Relaxed structures from a DFT study of these cases:
- an As dangling bond (backed by two Ga and one In) with added H near the interface of Al2O3 on In0.5Ga0.5As(110)
- an As dangling bond (backed by two Ga and one In) near the interface of Al2O3 on In0.5Ga0.5As(110)

They can include metastable forms and reference structures, such as a clean host or a free molecule. Learned potentials proposed many of the starting structures, and made any amorphous part.

A periodic cell (Al60As54Ga30H4In24O90, charge +1, net moment 1 μB), relaxed in HSE06:
262
Lattice="11.849 0 0 0 12.4576 0 0.4713 -0.3127 30.4117" pbc="T T T"
As 1.608 4.112 0.17
As 1.589 8.211 0.211
As 7.346 8.267 0.177
As 1.591 12.409 0.338
As 7.812 4.152 0.441
Ga 3.059 6.17 0.499
Ga 9.068 1.919 0.645
Ga 8.892 6.47 0.664
Ga 8.93 10.043 0.712
As 7.733 12.29 0.824
Ga 2.703 2.07 0.895
Ga 2.684 10.274 0.875
H 8.544 12.3 2.106
In 0.181 4.106 2.374
In 6.089 4.136 2.488
In 0.242 8.196 2.456
In 6.036 8.182 2.458
In 0.127 12.333 2.516
As 4.428 2.088 2.634
As 4.413 6.135 2.587
As 10.41 6.18 2.581
As 4.383 10.224 2.643
As 10.455 2.007 2.659
As 10.416 10.216 2.654
In 5.813 12.369 2.68
As 1.648 4.069 4.593
As 7.616 4.051 4.627
Ga 8.987 6.136 4.643
As 1.704 8.17 4.635
As 7.582 8.189 4.598
As 1.685 12.348 4.647
Ga 3.022 2.004 4.699
Ga 8.956 1.964 4.67
Ga 3.088 6.102 4.66
Ga 3.033 10.259 4.722
Ga 8.947 10.261 4.656
As 7.554 12.347 4.671
In 6.013 4.018 6.709
In 11.905 4.021 6.674
As 4.413 6.082 6.74
As 10.317 6.098 6.737
In 6 8.162 6.692
In 11.909 8.172 6.666
As 10.319 10.256 6.714
In 11.919 12.332 6.706
As 10.314 1.938 6.761
As 4.393 1.959 6.769
As 4.415 10.248 6.769
In 5.988 12.341 6.767
Ga 2.992 1.938 8.819
As 1.614 4.001 8.795
As 7.593 3.991 8.816
Ga 3 6.069 8.765
Ga 8.947 6.081 8.813
As 1.638 8.151 8.762
As 7.582 8.154 8.79
Ga 3.008 10.227 8.805
Ga 8.942 10.238 8.766
As 1.641 12.309 8.81
As 7.576 12.312 8.845
Ga 8.955 1.917 8.853
As 4.393 6.039 10.811
In 11.876 8.142 10.819
As 10.288 10.225 10.832
As 4.35 1.901 10.911
In 5.97 3.952 10.864
In 11.894 3.966 10.901
As 10.299 6.046 10.908
In 5.97 8.122 10.854
As 4.384 10.198 10.869
In 5.947 12.298 10.893
In 11.902 12.291 10.892
As 10.284 1.898 10.983
Ga 2.996 6.06 12.822
Ga 8.853 10.228 12.837
As 1.62 8.107 12.887
Ga 3.043 10.16 12.937
Ga 2.998 1.864 12.995
As 1.662 3.958 12.975
As 7.555 3.954 13.006
Ga 8.902 6.047 12.963
As 7.543 8.115 12.955
As 1.657 12.23 12.98
As 7.471 12.28 13.026
Ga 8.899 1.843 13.078
In 5.648 4.001 14.745
As 10.25 10.136 14.812
As 4.282 6.165 14.932
In 11.751 8.035 14.857
As 10.237 5.9 15.037
As 4.392 10.135 15.03
In 11.828 12.199 14.984
In 11.969 3.938 15.089
In 6.036 8.1 15.095
As 4.349 1.84 15.161
As 10.358 1.863 15.153
In 6.006 12.214 15.237
Ga 2.548 6.353 16.684
Ga 2.693 9.942 16.799
H 6.892 3.165 16.94
Ga 8.956 10.02 16.88
As 1.663 12.252 16.993
Ga 2.782 2.022 17.082
As 1.03 8.183 17.114
As 7.88 12.23 17.088
Ga 8.951 5.774 17.166
As 7.577 7.893 17.236
As 1.495 4.209 17.302
Ga 9.725 1.891 17.576
As 7.94 3.611 17.952
H 3.477 9.535 18.206
O 3.569 6.698 18.251
O 10.369 10.076 18.263
O 11.062 2.921 18.547
O 3.41 1.537 18.915
O 10.015 5.573 18.921
O 10.453 0.623 19.005
O 4.995 4.156 19.035
Al 11.45 4.56 19.223
Al 11.015 11.454 19.165
Al 2.154 0.201 19.339
Al 3.877 5.417 19.405
Al 3.893 8.04 19.376
O 5.284 9.165 19.546
Al 7.091 8.53 19.639
O 8.097 9.976 19.643
Al 9.804 9.205 19.723
O 0.801 11.264 19.777
O 8.842 7.768 19.877
Al 11.253 1.922 20.043
Al 4.079 2.805 19.994
O 6.321 11.704 19.989
Al 6.397 4.078 20.151
O 2.832 4.206 20.215
O 3.259 11.319 20.184
O 1.156 1.411 20.316
Al 9.035 6.138 20.297
O 2.309 8.423 20.283
Al 4.943 10.71 20.345
O 5.917 2.373 20.377
O 0.713 5.746 20.39
O 4.594 6.703 20.399
O 7.381 5.534 20.535
Al 1.928 10.156 20.509
O 11.347 8.637 20.645
O 10.115 10.84 20.736
Al 6.348 0.777 20.764
O 10.979 3.672 20.818
Al 8.146 11.275 20.767
Al 0.831 7.464 20.868
O 8.085 0.611 21.094
O 6.76 8.034 21.384
Al 1.71 4.684 21.492
Al 5.964 6.392 21.515
O 10.705 1.232 21.686
O 3.588 2.223 21.666
O 5.444 4.585 21.744
Al 1.914 1.858 21.832
O 9.867 6.014 21.901
Al 11.248 10.033 21.952
O 5.272 0.464 22.062
O 1.258 10.028 22.14
O 5.04 10.268 22.094
Al 9.05 1.476 22.238
Al 10.226 4.283 22.292
O 7.798 10.565 22.383
O 1.191 3.279 22.53
Al 6.506 9.318 22.543
O 8.784 3.201 22.629
O 2.676 5.518 22.684
O 0.624 7.13 22.679
O 1.458 0.57 22.978
Al 4.865 2.031 22.978
Al 10.695 7.225 23.015
Al 11.512 0.486 23.07
O 5.242 6.642 23.108
Al 4.39 5.074 23.23
O 10.485 8.952 23.152
Al 4.797 11.668 23.242
O 11.091 11.305 23.282
O 8.988 0.497 23.709
O 11.176 4.458 23.745
Al 2.017 9.721 23.708
O 2.944 8.242 23.806
O 6.488 2.013 23.877
Al 2.029 6.679 23.906
O 4.333 3.488 24.004
Al 7.997 11.453 23.956
O 4.129 0.795 24.141
Al 7.626 3.348 24.12
O 3.256 10.953 24.129
O 6.186 8.775 24.161
O 6.295 11.743 24.182
Al 0.509 3.065 24.309
O 11.219 1.632 24.365
Al 4.582 7.684 24.362
Al 2.394 0.638 24.496
O 10.195 6.798 24.637
Al 10.765 10.096 24.579
O 6.961 4.803 24.651
O 3.647 6.088 24.877
O 0.743 9.744 24.896
O 8.914 10.331 24.937
O 2.115 2.314 24.95
Al 9.543 1.341 25.23
Al 6.03 0.716 25.272
Al 11.293 5.409 25.277
O 8.852 2.971 25.355
O 0.966 6.46 25.384
Al 3.747 2.88 25.552
O 7.757 0.515 25.943
O 12.14 3.905 25.867
Al 6.596 8.553 25.88
O 2.101 -0.135 26.038
Al 3.365 11.088 25.965
O 7.574 7.062 26.06
O 4.864 8.221 26.087
Al 9.321 7.091 26.161
O 5.034 1.859 26.323
Al 6.891 5.365 26.281
O 4.97 11.544 26.294
O 10.816 10.362 26.352
Al 3.827 5.684 26.61
O 3.036 4.061 26.721
O 10.245 5.706 26.761
O 2.562 9.769 26.806
Al 0.693 9.998 26.755
Al 9.029 10.15 26.767
O 10.128 1.473 26.876
O 7.179 9.873 26.89
O 5.412 5.503 27.061
Al 1.23 6.877 27.139
Al 9.021 3.106 27.157
Al 1.372 3.727 27.258
O 9.49 8.427 27.288
O 2.946 7.028 27.419
O 7.764 4.359 27.482
Al 3.789 8.622 27.472
O 12.191 8.332 27.579
Al 7.959 0.39 27.709
Al 5.802 10.787 27.664
Al 1.793 0.373 27.809
O 0.98 2.027 27.814
O 0.789 5.331 27.95
O 0.529 11.513 27.946
O 9.116 11.517 27.96
Al 4.982 1.254 28.072
Al 11.121 1.91 28.245
O 6.322 -0.073 28.279
O 3.419 0.587 28.276
O 8.076 2.037 28.259
O 10.438 3.561 28.316
Al 10.902 5.262 28.348
O 4.789 9.626 28.438
Al 10.707 8.299 28.621
Al 6.976 3.358 28.837
Al 10.757 11.527 28.783
O 5.457 2.616 29
O 10.534 6.649 29.351
O 10.714 0.757 29.5
O 10.599 9.857 29.491
H 4.601 5.865 29.759

A periodic cell (Al60As54Ga30H4In24O90), relaxed in HSE06:
262
Lattice="11.849 0 0 0 12.4576 0 0.4713 -0.3127 30.4117" pbc="T T T"
As 1.628 4.112 0.179
As 1.611 8.212 0.214
As 7.362 8.26 0.187
As 1.617 12.413 0.331
As 7.813 4.141 0.439
Ga 3.08 6.171 0.509
Ga 9.076 1.91 0.647
Ga 8.904 6.455 0.665
Ga 8.947 10.033 0.72
As 7.744 12.281 0.83
Ga 2.73 2.074 0.902
Ga 2.712 10.277 0.868
H 8.559 12.292 2.111
In 0.208 4.109 2.387
In 6.108 4.143 2.507
In 0.263 8.199 2.461
In 6.057 8.19 2.474
In 0.155 12.341 2.514
As 4.449 2.094 2.643
As 4.433 6.144 2.598
As 10.428 6.181 2.578
As 4.403 10.232 2.644
As 10.475 2.012 2.651
As 10.44 10.223 2.654
In 5.835 12.376 2.701
As 1.672 4.085 4.603
As 7.638 4.069 4.64
Ga 9.013 6.152 4.65
As 1.723 8.185 4.642
As 7.608 8.207 4.606
As 1.707 12.365 4.648
Ga 3.048 2.02 4.714
Ga 8.982 1.983 4.673
Ga 3.112 6.12 4.676
Ga 3.055 10.275 4.729
Ga 8.975 10.278 4.667
As 7.579 12.365 4.684
In 6.042 4.046 6.739
In 11.933 4.049 6.692
As 10.343 6.125 6.738
In 6.028 8.191 6.708
In 11.935 8.2 6.685
As 10.345 10.285 6.724
In 11.946 12.36 6.716
As 4.42 1.985 6.779
As 10.34 1.968 6.755
As 4.439 6.111 6.753
As 4.439 10.275 6.773
In 6.018 12.366 6.792
Ga 3.022 1.977 8.839
As 1.644 4.041 8.806
As 7.61 4.034 8.846
Ga 3.032 6.109 8.79
Ga 8.979 6.114 8.822
As 1.664 8.19 8.776
As 7.615 8.191 8.796
Ga 3.036 10.265 8.82
Ga 8.973 10.277 8.789
As 1.667 12.346 8.814
Ga 8.98 1.964 8.852
As 7.604 12.352 8.866
As 4.422 6.092 10.83
In 5.977 -0.102 10.929
As 4.383 1.96 10.918
In 6.005 4.008 10.932
In 11.921 4.018 10.916
As 10.327 6.099 10.91
In 6.007 8.168 10.867
In 11.917 8.193 10.855
As 4.426 10.249 10.87
As 10.314 10.27 10.858
In 11.927 12.342 10.902
As 10.31 1.952 10.962
Ga 3.053 6.112 12.87
As 1.685 8.185 12.906
Ga 8.854 10.281 12.862
Ga 8.908 1.928 13.047
Ga 3.074 1.953 13.036
As 1.703 4.029 12.977
Ga 8.896 6.055 12.951
As 7.555 8.15 12.973
Ga 3.108 10.244 12.959
As 1.73 12.31 12.951
As 7.498 -0.111 13.054
As 7.514 4.003 13.083
In 11.765 8.152 14.835
As 10.236 10.233 14.848
In 11.87 12.25 14.906
As 10.28 6.014 14.99
As 4.3 6.125 14.98
As 4.476 10.284 15.049
As 10.438 1.943 15.051
In 11.984 4.025 15.069
In 5.963 8.15 15.074
As 4.434 1.969 15.162
In 5.946 4.094 15.238
In 6.157 -0.066 15.358
Ga 2.513 6.359 16.678
H 8.477 3.179 16.793
Ga 2.747 9.948 16.77
Ga 8.923 10.252 16.928
Ga 2.81 1.962 17.028
Ga 8.898 6.027 17.039
As 1.665 12.23 16.965
As 1.043 8.226 17.095
As 7.556 8.114 17.18
As 1.449 4.156 17.333
Ga 9.783 1.464 17.41
As 7.443 4.104 17.425
As 7.797 -0.048 17.461
H 3.483 9.524 18.215
O 3.508 6.679 18.267
O 10.358 9.996 18.282
O 10.69 2.804 18.498
O 9.962 5.553 18.845
O 3.403 1.487 18.897
O 10.601 0.474 18.955
O 4.907 4.14 19.051
Al 11.297 4.424 19.056
Al 11.057 11.315 19.198
Al 2.14 0.162 19.309
Al 3.774 5.391 19.415
Al 3.864 8.014 19.38
Al 7.066 8.497 19.631
O 5.26 9.121 19.584
Al 9.765 9.138 19.735
O 8.091 9.916 19.705
O 0.844 11.202 19.77
O 8.791 7.701 19.85
Al 11.205 1.846 19.977
Al 4.026 2.766 19.965
O 6.309 11.627 20.078
Al 6.285 4.082 20.172
O 2.77 4.15 20.224
Al 9.008 6.07 20.24
O 3.267 11.304 20.221
O 1.131 1.389 20.27
O 5.926 2.362 20.323
O 2.305 8.406 20.314
O 0.72 5.769 20.408
O 4.556 6.658 20.402
Al 4.923 10.658 20.386
O 7.347 5.467 20.507
Al 1.953 10.132 20.547
Al 6.346 0.759 20.719
O 11.015 3.638 20.735
O 11.302 8.587 20.678
O 10.119 10.798 20.75
Al 8.109 11.256 20.762
Al 0.819 7.449 20.884
O 8.079 0.595 21.078
O 6.74 7.994 21.394
Al 1.641 4.668 21.472
Al 5.928 6.371 21.518
O 3.575 2.183 21.643
O 10.686 1.205 21.653
Al 1.891 1.835 21.789
O 5.405 4.557 21.759
O 9.852 5.972 21.855
Al 11.219 9.991 21.969
O 5.305 0.477 22.065
O 5.021 10.244 22.141
Al 9.039 1.455 22.221
Al 10.259 4.251 22.224
O 1.23 10.001 22.154
O 7.783 10.541 22.396
O 1.166 3.24 22.514
O 8.803 3.187 22.596
Al 6.497 9.287 22.552
O 2.623 5.485 22.688
O 0.597 7.136 22.705
O 1.443 0.542 22.941
Al 11.5 0.459 23.037
Al 4.855 2.031 22.955
Al 10.66 7.197 22.989
O 5.202 6.619 23.108
Al 4.33 5.059 23.229
O 10.449 8.926 23.178
Al 4.802 11.681 23.246
O 11.073 11.283 23.291
O 8.97 0.484 23.697
O 11.176 4.437 23.703
Al 1.994 9.708 23.717
O 2.925 8.231 23.82
O 6.493 2.038 23.865
Al 1.993 6.666 23.9
Al 7.989 11.435 23.949
O 4.312 3.471 23.997
O 4.122 0.796 24.122
Al 7.656 3.36 24.089
O 3.211 10.973 24.124
O 6.175 8.743 24.171
O 6.294 11.759 24.201
O 11.206 1.606 24.334
Al 0.502 3.033 24.279
Al 4.56 7.662 24.368
Al 2.385 0.585 24.463
O 6.99 4.807 24.633
O 10.156 6.75 24.611
Al 10.747 10.08 24.592
O 2.095 2.267 24.931
O 3.616 6.066 24.871
O 0.724 9.727 24.909
O 8.9 10.33 24.951
Al 6.079 0.773 25.232
Al 9.546 1.329 25.212
Al 11.27 5.378 25.247
O 8.864 2.965 25.337
O 0.938 6.436 25.38
Al 3.723 2.833 25.53
O 12.121 3.875 25.837
O 7.765 0.535 25.942
Al 6.577 8.524 25.891
O 2.078 -0.153 26.03
Al 3.332 11.06 25.969
O 7.557 7.038 26.072
Al 9.305 7.059 26.145
O 4.847 8.184 26.096
O 5.036 1.834 26.305
Al 6.883 5.338 26.269
O 4.937 11.457 26.302
O 10.8 10.336 26.37
Al 3.807 5.649 26.598
O 3.019 4.022 26.7
O 10.236 5.679 26.746
O 2.541 9.736 26.813
Al 0.677 9.971 26.765
Al 9.01 10.123 26.774
O 10.131 1.458 26.86
O 7.166 9.839 26.903
O 5.394 5.454 27.035
Al 9.016 3.08 27.143
Al 1.212 6.846 27.13
Al 1.353 3.698 27.226
O 9.478 8.395 27.275
O 2.929 6.991 27.414
O 7.754 4.328 27.47
Al 3.771 8.59 27.481
O 12.178 8.301 27.58
Al 7.945 0.369 27.706
Al 5.778 10.747 27.669
Al 1.782 0.357 27.798
O 0.969 2.011 27.808
O 0.777 5.295 27.935
O 0.523 11.493 27.947
O 9.1 11.499 27.958
Al 4.978 1.227 28.053
O 3.41 0.576 28.25
Al 11.111 1.888 28.238
O 6.307 -0.102 28.262
O 8.081 2.013 28.261
O 10.428 3.538 28.307
Al 10.891 5.237 28.334
O 4.778 9.579 28.46
Al 10.69 8.274 28.613
Al 6.978 3.333 28.834
Al 10.745 11.506 28.771
O 5.46 2.585 28.985
O 10.529 6.623 29.341
O 10.71 0.734 29.49
O 10.592 9.836 29.478
H 4.621 5.864 29.766

A periodic cell (Al60As54Ga30H4In24O90, charge +2), relaxed in HSE06:
262
Lattice="11.849 0 0 0 12.4576 0 0.4713 -0.3127 30.4117" pbc="T T T"
As 1.6 4.143 0.151
As 1.568 8.242 0.203
As 7.323 8.277 0.165
As 1.587 12.451 0.321
As 7.795 4.163 0.432
Ga 3.042 6.207 0.492
Ga 9.044 1.926 0.635
Ga 8.872 6.48 0.652
Ga 8.912 10.042 0.703
As 7.712 12.297 0.797
Ga 2.701 2.109 0.884
Ga 2.669 10.307 0.854
H 8.524 12.306 2.079
In 0.158 4.142 2.35
In 0.22 8.229 2.447
In 6.013 8.218 2.444
In 6.07 4.176 2.473
In 0.105 12.37 2.489
As 10.437 2.042 2.643
As 4.413 2.128 2.626
As 4.391 6.173 2.582
As 10.388 6.214 2.573
As 10.398 10.25 2.641
As 4.36 10.261 2.628
In 5.791 12.406 2.641
Ga 8.932 2.017 4.647
As 1.623 4.12 4.572
As 7.595 4.106 4.615
Ga 8.963 6.189 4.63
As 1.68 8.218 4.63
As 7.56 8.242 4.585
Ga 8.924 10.313 4.635
As 1.662 12.398 4.623
As 7.534 12.4 4.629
Ga 2.995 2.056 4.679
Ga 3.063 6.153 4.65
Ga 3.007 10.308 4.704
In 11.875 4.091 6.646
In 5.957 -0.052 6.704
In 11.891 -0.057 6.676
As 4.369 2.027 6.748
As 10.287 2.009 6.743
In 5.988 4.085 6.689
As 4.391 6.15 6.733
As 10.288 6.165 6.729
In 5.98 8.227 6.678
In 11.88 8.236 6.655
As 10.297 10.322 6.694
As 4.391 10.309 6.753
Ga 8.913 10.317 8.735
As 1.625 -0.068 8.776
As 7.55 -0.068 8.774
Ga 2.954 2.033 8.782
Ga 8.919 2.003 8.824
As 1.589 4.095 8.766
As 7.555 4.081 8.81
Ga 2.98 6.159 8.753
Ga 8.925 6.157 8.803
As 1.605 8.228 8.761
As 7.56 8.23 8.787
Ga 2.978 10.296 8.78
In 5.859 -0.058 10.75
In 11.89 -0.071 10.848
As 4.327 6.173 10.837
In 11.849 8.223 10.819
As 10.282 10.316 10.795
As 4.317 2.025 10.874
As 10.277 1.994 10.946
In 5.924 4.084 10.853
In 11.89 4.053 10.877
As 10.28 6.125 10.907
In 5.959 8.217 10.855
As 4.341 10.269 10.857
Ga 8.81 10.396 12.746
As 7.434 -0.024 12.824
Ga 2.897 6.205 12.841
As 1.69 -0.128 12.916
Ga 2.998 10.216 12.925
Ga 3.038 1.95 12.993
Ga 8.891 1.971 13.019
As 1.672 4.048 12.954
As 7.528 4.067 12.993
Ga 8.886 6.151 12.958
As 7.552 8.238 12.966
As 1.443 8.258 12.998
In 5.605 4.05 14.708
In 11.888 -0.044 14.895
As 4.24 6.219 14.913
As 10.001 10.595 14.879
As 4.371 10.16 15.012
In 6.071 12.158 15.028
As 10.401 2.057 15.099
In 12.012 4.117 15.067
As 10.198 6.026 15.072
In 6.016 8.125 15.081
In 11.538 8.288 15.055
As 4.418 1.836 15.184
As 8.415 11.879 16.392
Ga 2.538 6.403 16.686
Ga 2.719 10.022 16.827
As 1.62 -0.169 16.996
H 6.98 3.014 16.963
Ga 2.801 2.027 17.085
Ga 8.977 5.627 17.208
As 1.053 8.269 17.176
As 1.521 4.247 17.3
As 7.437 7.64 17.322
Ga 8.633 9.784 17.415
Ga 9.91 1.91 17.533
As 7.996 3.452 18.003
H 3.526 9.597 18.198
O 3.567 6.694 18.264
O 10.38 9.949 18.3
O 11.182 2.883 18.571
O 3.42 1.517 18.914
O 10.038 5.53 18.948
O 10.464 0.58 18.986
O 5.034 4.119 19.05
Al 11.024 11.396 19.132
Al 2.169 0.18 19.343
Al 11.493 4.534 19.267
Al 3.898 5.378 19.385
Al 3.923 7.997 19.419
O 8.102 9.929 19.518
O 5.299 9.133 19.57
Al 7.085 8.445 19.687
Al 9.9 9.112 19.803
O 0.802 11.209 19.767
Al 4.096 2.767 20.007
O 8.861 7.74 19.959
O 6.348 11.658 19.977
Al 11.276 1.871 20.069
Al 6.41 4.028 20.198
O 2.86 4.173 20.215
O 3.265 11.297 20.186
O 1.173 1.357 20.341
Al 9.056 6.089 20.331
O 2.351 8.389 20.312
O 5.93 2.322 20.392
O 0.744 5.696 20.422
O 4.628 6.646 20.4
Al 4.949 10.687 20.359
O 7.401 5.488 20.541
Al 1.942 10.123 20.518
O 11.41 8.581 20.681
O 10.106 10.757 20.735
Al 8.149 11.213 20.731
Al 6.363 0.726 20.786
O 10.973 3.621 20.83
Al 0.889 7.411 20.914
O 8.104 0.548 21.088
O 6.763 7.986 21.412
Al 1.756 4.63 21.517
Al 5.976 6.336 21.542
O 10.714 1.172 21.69
O 3.599 2.186 21.676
O 5.477 4.536 21.776
Al 1.929 1.808 21.859
O 9.893 5.964 21.923
Al 11.282 9.997 21.979
O 5.263 0.402 22.055
O 5.037 10.224 22.098
Al 9.057 1.426 22.241
O 1.285 9.998 22.154
Al 10.24 4.229 22.318
O 7.801 10.497 22.342
O 1.202 3.236 22.54
O 8.789 3.151 22.633
Al 6.494 9.275 22.564
O 2.709 5.474 22.706
O 0.653 7.081 22.708
O 1.464 0.523 23
Al 4.869 1.979 22.993
Al 10.722 7.175 23.04
Al 11.518 0.447 23.09
O 5.253 6.606 23.125
O 10.506 8.905 23.155
Al 4.42 5.029 23.277
O 11.097 11.262 23.287
Al 4.796 11.62 23.259
O 8.997 0.443 23.707
Al 2.037 9.676 23.731
O 11.191 4.413 23.768
O 2.959 8.193 23.826
O 6.496 1.955 23.868
Al 2.052 6.627 23.936
Al 8.014 11.393 23.929
O 4.34 3.434 24.021
O 4.134 0.74 24.143
Al 7.62 3.301 24.125
O 6.187 8.74 24.18
O 3.274 10.901 24.154
O 6.317 11.692 24.166
Al 0.517 3.021 24.339
O 11.217 1.595 24.375
Al 4.593 7.642 24.388
Al 2.4 0.597 24.519
O 6.935 4.753 24.648
Al 10.774 10.049 24.588
O 10.212 6.756 24.655
O 3.67 6.038 24.9
O 0.75 9.7 24.903
O 8.92 10.279 24.925
O 2.125 2.274 24.961
Al 9.527 1.295 25.242
Al 6.038 0.65 25.287
Al 11.307 5.365 25.304
O 8.849 2.934 25.356
O 0.982 6.417 25.402
Al 3.753 2.842 25.576
O 7.771 0.481 25.949
O 12.153 3.862 25.896
Al 6.607 8.513 25.898
Al 3.383 11.06 25.993
O 2.105 -0.176 26.056
O 7.583 7.02 26.057
O 4.877 8.176 26.109
Al 9.33 7.052 26.175
O 5.048 1.817 26.324
Al 6.894 5.326 26.279
O 5 11.517 26.283
O 10.82 10.333 26.351
Al 3.836 5.644 26.642
O 3.043 4.022 26.745
O 10.249 5.666 26.776
O 2.572 9.734 26.816
Al 0.699 9.969 26.765
Al 9.036 10.119 26.767
O 10.129 1.447 26.883
O 7.19 9.84 26.895
O 5.424 5.459 27.081
Al 9.031 3.076 27.162
Al 1.236 6.849 27.156
Al 1.38 3.695 27.299
O 9.495 8.397 27.29
O 2.954 6.995 27.435
O 7.775 4.33 27.474
Al 3.797 8.589 27.489
O 12.193 8.304 27.584
Al 7.975 0.366 27.719
Al 5.821 10.76 27.669
Al 1.8 0.331 27.845
O 0.99 1.988 27.836
O 0.789 5.309 27.966
O 0.531 11.472 27.957
O 9.125 11.487 27.958
Al 4.997 1.22 28.077
O 6.336 -0.101 28.282
O 3.443 0.53 28.262
Al 11.127 1.877 28.253
O 8.078 2.015 28.266
O 10.445 3.529 28.329
Al 10.903 5.231 28.368
O 4.795 9.611 28.439
Al 10.71 8.275 28.629
Al 6.973 3.341 28.829
Al 10.758 11.5 28.791
O 5.456 2.592 28.998
O 10.527 6.627 29.36
O 10.71 0.728 29.505
O 10.596 9.833 29.497
H 4.59 5.905 29.757
